Relaxed crystal structures

InSnI3 (Pnma), relaxed in r2SCAN:
{"group": "Pnma", "cell": {"a": 10.394, "b": 4.592, "c": 17.152}, "sites": [["In", "4c", 0.3381, 0.25, 0.7977], ["Sn", "4c", 0.1801, 0.25, 0.0467], ["I", "4c", 0.3368, 0.25, 0.1978], ["I", "4c", 0.1613, 0.25, 0.4683], ["I", "4c", 0.0094, 0.25, 0.8808]]}

MgInI3 (Cmcm), relaxed in r2SCAN:
{"group": "Cmcm", "cell": {"a": 4.271, "b": 14.928, "c": 11.38}, "sites": [["Mg", "4a", 0, 0, 0], ["In", "4c", 0, 0.2732, 0.25], ["I", "4c", 0, 0.9435, 0.25], ["I", "8f", 0, 0.6306, 0.0433]]}

MgInI3 (Pnma), relaxed in r2SCAN:
{"group": "Pnma", "cell": {"a": 10.493, "b": 4.297, "c": 16.444}, "sites": [["Mg", "4c", 0.1599, 0.25, 0.0531], ["In", "4c", 0.001, 0.25, 0.6711], ["I", "4c", 0.0208, 0.25, 0.8964], ["I", "4c", 0.1735, 0.25, 0.4942], ["I", "4c", 0.2714, 0.25, 0.212]]}

LiAgIn2S4 (I-4), relaxed in r2SCAN:
{"group": "I-4", "cell": {"a": 5.808, "c": 11.257}, "sites": [["Li", "2a", 0, 0, 0], ["In", "2b", 0, 0, 0.5], ["In", "2c", 0, 0.5, 0.25], ["Ag", "2d", 0, 0.5, 0.75], ["S", "8g", 0.2416, 0.254, 0.1209]]}

Li3AgIn4S8 (P-4), relaxed in r2SCAN:
{"group": "P-4", "cell": {"a": 5.757, "c": 11.253}, "sites": [["Ag", "1a", 0, 0, 0], ["Li", "1d", 0.5, 0.5, 0.5], ["Li", "2g", 0, 0.5, 0.7462], ["In", "1b", 0, 0, 0.5], ["In", "1c", 0.5, 0.5, 0], ["In", "2g", 0, 0.5, 0.2526], ["S", "4h", 0.2586, 0.2525, 0.1306], ["S", "4h", 0.7506, 0.7471, 0.6237]]}

LiMgInTe3 (Cc), relaxed in r2SCAN:
{"group": "Cc", "cell": {"a": 13.72, "b": 7.894, "c": 7.461, "beta": 89.99}, "sites": [["In", "4a", 0, 0.1709, 0.5], ["Li", "4a", 0.165, 0.3397, 0.0132], ["Mg", "4a", 0.8275, 0.3349, 0.0077], ["Te", "4a", -0.0016, 0.1706, 0.8831], ["Te", "4a", 0.165, 0.3342, 0.3807], ["Te", "4a", 0.8292, 0.33, 0.3839]]}

Li2AgMg2In3S8 (P-4), relaxed in r2SCAN:
{"group": "P-4", "cell": {"a": 5.75, "c": 11.249}, "sites": [["Ag", "1a", 0, 0, 0], ["Mg", "1d", 0.5, 0.5, 0.5], ["Li", "2g", 0, 0.5, 0.7453], ["Mg", "1b", 0, 0, 0.5], ["In", "1c", 0.5, 0.5, 0], ["In", "2g", 0, 0.5, 0.2527], ["S", "4h", 0.2581, 0.2514, 0.1307], ["S", "4h", 0.7521, 0.7504, 0.6222]]}

AgMgInS3 (Cc), relaxed in HSEsol:
{"group": "Cc", "cell": {"a": 12.141, "b": 7.01, "c": 6.594, "beta": 89.73}, "sites": [["In", "4a", 0, 0.1727, 0.5], ["Ag", "4a", 0.166, 0.3309, 0.0087], ["Mg", "4a", 0.829, 0.3345, 0.0088], ["S", "4a", -0.0077, 0.1617, 0.8778], ["S", "4a", 0.1668, 0.3261, 0.3907], ["S", "4a", 0.8372, 0.341, 0.378]]}

LiMgInTe3 (P1), relaxed in HSEsol:
{"group": "P1", "cell": {"a": 13.577, "b": 13.548, "c": 7.368, "alpha": 90.01, "beta": 90, "gamma": 120.13}, "sites": [["In", "1a", 0.057, 0.114, 0.5], ["In", "1a", 0.4006, 0.7804, 0.5002], ["In", "1a", 0.7323, 0.4482, 0.5003], ["In", "1a", 0.9544, 0.8865, 0.0003], ["In", "1a", 0.2754, 0.5541, 0.0001], ["In", "1a", 0.6219, 0.2205, -0.0003], ["Li", "1a", 0.9416, 0.2229, 0.0085], ["Li", "1a", 0.6225, 0.8984, 0.0111], ["Li", "1a", 0.9522, 0.5558, 0.0101], ["Li", "1a", 0.0593, 0.7718, 0.5121], ["Li", "1a", 0.3932, 0.4445, 0.5071], ["Li", "1a", 0.7292, 0.1099, 0.5136], ["Mg", "1a", 0.2809, 0.2266, 0.0091], ["Mg", "1a", 0.2788, 0.8858, 0.0074], ["Mg", "1a", 0.6172, 0.5604, 0.0095], ["Mg", "1a", 0.7257, 0.7793, 0.5063], ["Mg", "1a", 0.0536, 0.4395, 0.513], ["Mg", "1a", 0.3919, 0.1086, 0.5025], ["Te", "1a", 0.0563, 0.1134, 0.883], ["Te", "1a", 0.4002, 0.781, 0.8832], ["Te", "1a", 0.7288, 0.4476, 0.8828], ["Te", "1a", 0.953, 0.887, 0.3832], ["Te", "1a", 0.2814, 0.5537, 0.3826], ["Te", "1a", 0.6172, 0.2211, 0.3826], ["Te", "1a", 0.2826, 0.2233, 0.386], ["Te", "1a", 0.6192, 0.892, 0.3785], ["Te", "1a", 0.9506, 0.5561, 0.3781], ["Te", "1a", 0.0602, 0.7736, 0.8792], ["Te", "1a", 0.3946, 0.4489, 0.8787], ["Te", "1a", 0.7269, 0.1112, 0.8771], ["Te", "1a", 0.9459, 0.2201, 0.3764], ["Te", "1a", 0.2802, 0.8846, 0.3853], ["Te", "1a", 0.6134, 0.5538, 0.3864], ["Te", "1a", 0.73, 0.7839, 0.885], ["Te", "1a", 0.056, 0.4417, 0.8868], ["Te", "1a", 0.393, 0.1134, 0.8839]]}

Li6Mg6In6Te17Se (P1), relaxed in HSEsol:
{"group": "P1", "cell": {"a": 13.507, "b": 13.478, "c": 7.344, "alpha": 90.09, "beta": 89.93, "gamma": 120.01}, "sites": [["In", "1a", 0.057, 0.114, 0.5], ["In", "1a", 0.4034, 0.7811, 0.4988], ["In", "1a", 0.7348, 0.4477, 0.4977], ["In", "1a", 0.9554, 0.8875, -0.0014], ["In", "1a", 0.2781, 0.5528, -0.0014], ["In", "1a", 0.6273, 0.2177, -0.0008], ["Li", "1a", 0.9268, 0.216, 0.0052], ["Li", "1a", 0.6318, 0.9161, 0.0078], ["Li", "1a", 0.956, 0.5558, 0.0067], ["Li", "1a", 0.0608, 0.7718, 0.5104], ["Li", "1a", 0.3956, 0.4439, 0.5056], ["Li", "1a", 0.7311, 0.1099, 0.5496], ["Mg", "1a", 0.2827, 0.2248, 0.0075], ["Mg", "1a", 0.2806, 0.884, 0.0053], ["Mg", "1a", 0.621, 0.561, 0.008], ["Mg", "1a", 0.7271, 0.7812, 0.5063], ["Mg", "1a", 0.0552, 0.4384, 0.5106], ["Mg", "1a", 0.3948, 0.1089, 0.4998], ["Te", "1a", 0.0564, 0.1155, 0.8843], ["Te", "1a", 0.4046, 0.7809, 0.8828], ["Te", "1a", 0.7323, 0.4454, 0.8816], ["Te", "1a", 0.9545, 0.8866, 0.3826], ["Te", "1a", 0.2841, 0.5534, 0.3816], ["Te", "1a", 0.6217, 0.219, 0.3831], ["Te", "1a", 0.2835, 0.223, 0.3851], ["Te", "1a", 0.6234, 0.8984, 0.3802], ["Te", "1a", 0.9536, 0.5568, 0.3747], ["Te", "1a", 0.0615, 0.7737, 0.8767], ["Te", "1a", 0.3981, 0.4475, 0.8768], ["Se", "1a", 0.7261, 0.1148, 0.8863], ["Te", "1a", 0.9413, 0.2171, 0.3785], ["Te", "1a", 0.2811, 0.8842, 0.3838], ["Te", "1a", 0.6157, 0.5546, 0.3857], ["Te", "1a", 0.7298, 0.7862, 0.8864], ["Te", "1a", 0.0577, 0.4388, 0.8854], ["Te", "1a", 0.3979, 0.1124, 0.8826]]}

Li6Mg6In6Te17Se (P1), relaxed in r2SCAN:
{"group": "P1", "cell": {"a": 13.664, "b": 13.631, "c": 7.423, "alpha": 89.97, "beta": 90.03, "gamma": 120.16}, "sites": [["In", "1a", 0.057, 0.114, 0.5], ["In", "1a", 0.3988, 0.7811, 0.5002], ["In", "1a", 0.7284, 0.4474, 0.4989], ["In", "1a", 0.9547, 0.8869, -0.0004], ["In", "1a", 0.2706, 0.5511, 0], ["In", "1a", 0.6094, 0.2157, 0.0004], ["Li", "1a", 0.9358, 0.219, 0.0072], ["Li", "1a", 0.6185, 0.895, 0.0109], ["Li", "1a", 0.9501, 0.557, 0.0092], ["Li", "1a", 0.0605, 0.7726, 0.5135], ["Li", "1a", 0.3898, 0.4421, 0.5076], ["Li", "1a", 0.726, 0.1098, 0.5124], ["Mg", "1a", 0.2872, 0.2189, 0.0063], ["Mg", "1a", 0.2866, 0.9008, 0.0057], ["Mg", "1a", 0.6136, 0.5602, 0.0086], ["Mg", "1a", 0.7245, 0.7792, 0.5059], ["Mg", "1a", 0.0506, 0.4387, 0.5126], ["Mg", "1a", 0.3893, 0.1082, 0.5327], ["Te", "1a", 0.0606, 0.1156, 0.885], ["Te", "1a", 0.3957, 0.7807, 0.8845], ["Te", "1a", 0.722, 0.4444, 0.8835], ["Te", "1a", 0.9511, 0.8857, 0.384], ["Te", "1a", 0.278, 0.5528, 0.3838], ["Te", "1a", 0.6093, 0.2183, 0.3852], ["Te", "1a", 0.2836, 0.2199, 0.3854], ["Te", "1a", 0.6181, 0.8914, 0.3784], ["Te", "1a", 0.9479, 0.5557, 0.3789], ["Te", "1a", 0.0663, 0.7783, 0.8824], ["Te", "1a", 0.3909, 0.4443, 0.881], ["Te", "1a", 0.7169, 0.1085, 0.8772], ["Te", "1a", 0.9441, 0.2194, 0.3771], ["Te", "1a", 0.2826, 0.8909, 0.3851], ["Te", "1a", 0.6103, 0.5546, 0.3846], ["Te", "1a", 0.7293, 0.7834, 0.8832], ["Te", "1a", 0.0506, 0.439, 0.8854], ["Se", "1a", 0.3915, 0.1132, 0.8875]]}
